Relaxed structures: Hg0.1875Zn0.8125Te/CdSe on GaSb(001)

Each layer is strained to the substrate's lattice, and an alloy is one quasirandom cell.

A superlattice of the two layers (Cd24Hg4Se24Te24Zn20), relaxed in r2SCAN:
96
Lattice="8.6394 0 0 0 8.6394 0 0 0 37.0816" pbc="T T T"
Zn 4.32 0 0.722
Zn 0 4.32 0.805
Zn 4.32 4.32 0.779
Hg 0 0 0.85
Te 2.181 4.32 2.316
Te 6.459 4.32 2.316
Te 2.306 0 2.395
Te 6.334 0 2.395
Zn 2.222 2.182 3.861
Zn 6.418 2.182 3.861
Zn 2.222 6.458 3.861
Zn 6.418 6.458 3.861
Te 0 2.159 5.258
Te 0 6.481 5.258
Te 4.32 2.166 5.481
Te 4.32 6.474 5.481
Hg 0.001 0 7.038
Zn 4.32 0 7.015
Hg 0 4.32 7.043
Zn 4.32 4.32 6.999
Te 2.269 0 8.674
Te 6.372 0 8.674
Te 2.284 4.32 8.651
Te 6.356 4.32 8.651
Zn 2.22 2.168 10.172
Zn 6.419 2.168 10.172
Zn 2.22 6.471 10.172
Zn 6.419 6.471 10.172
Te 0 2.261 11.589
Te 0 6.379 11.589
Te 4.32 2.157 11.777
Te 4.32 6.483 11.777
Hg 0 0 13.235
Zn 0 4.32 13.232
Zn 4.319 0 13.3
Zn 4.32 4.32 13.296
Te 2.142 4.32 14.789
Te 6.497 4.32 14.789
Te 2.245 0 14.901
Te 6.394 0 14.901
Zn 2.166 2.191 16.359
Zn 6.473 2.191 16.359
Zn 2.166 6.448 16.359
Zn 6.473 6.448 16.359
Te 0 2.165 17.852
Te 4.32 2.193 17.874
Te 4.32 6.447 17.874
Te 0 6.474 17.852
Cd 0 0 19.627
Cd 4.32 0 19.612
Cd 0 4.32 19.636
Cd 4.32 4.32 19.687
Se 2.164 0 21.166
Se 6.475 0 21.166
Se 2.148 4.32 21.194
Se 6.492 4.32 21.194
Cd 2.159 2.151 22.719
Cd 6.48 2.151 22.719
Cd 2.159 6.488 22.719
Cd 6.48 6.488 22.719
Se 0 2.159 24.252
Se 4.319 2.16 24.251
Se 0 6.48 24.252
Se 4.32 6.479 24.251
Cd 0 0 25.785
Cd 4.32 0 25.786
Cd 0 4.32 25.79
Cd 4.319 4.32 25.79
Se 2.158 0 27.315
Se 6.481 0 27.315
Se 2.159 4.32 27.327
Se 6.48 4.32 27.327
Cd 2.154 2.154 28.857
Cd 6.485 2.154 28.857
Cd 2.154 6.485 28.857
Cd 6.485 6.485 28.857
Se 4.32 2.136 30.38
Se 0 2.151 30.398
Se 0 6.489 30.398
Se 4.32 6.503 30.38
Cd 0 0 31.949
Cd 0 4.32 31.922
Cd 4.32 4.32 31.869
Cd 4.32 0 31.952
Se 2.181 4.32 33.421
Se 6.458 4.32 33.421
Se 2.159 0 33.491
Se 6.481 0 33.491
Cd 2.179 2.187 34.988
Cd 6.461 2.187 34.988
Cd 2.179 6.453 34.988
Cd 6.461 6.453 34.988
Se 0 2.292 36.489
Se 0 6.347 36.489
Se 4.32 2.168 36.561
Se 4.32 6.472 36.561
